Relaxed crystal structures

BaCd2P2 (P63/mmc), relaxed in r2SCAN:
{"group": "P6_3/mmc", "cell": {"a": 4.397, "c": 15.369}, "sites": [["Ba", "2b", 0, 0, 0.25], ["Cd", "4f", "1/3", "2/3", 0.9359], ["P", "4f", "1/3", "2/3", 0.1154]]}

BaCd2P2 (I41/amd), relaxed in PBE:
{"group": "I4_1/amd", "origin": 2, "cell": {"a": 6.789, "c": 13.352}, "sites": [["Ba", "4a", 0, 0.75, 0.125], ["Cd", "8d", 0, 0, 0.5], ["P", "8e", 0, 0.25, 0.6314]]}

BaCd2P2 (Pnma), relaxed in r2SCAN:
{"group": "Pnma", "cell": {"a": 10.414, "b": 4.341, "c": 11.21}, "sites": [["Ba", "4c", 0.2518, 0.25, 0.3239], ["Cd", "4c", 0.054, 0.25, 0.6118], ["Cd", "4c", 0.0944, 0.25, 0.0547], ["P", "4c", 0.4849, 0.25, 0.6664], ["P", "4c", 0.3407, 0.25, 0.0313]]}

BaCd2P2 (Pnnm), relaxed in PBE:
{"group": "Pnnm", "cell": {"a": 9.473, "b": 6.889, "c": 4.396}, "sites": [["Ba", "2a", 0, 0, 0], ["Cd", "4g", 0.1903, 0.5354, 0], ["P", "4g", 0.341, 0.2263, 0]]}
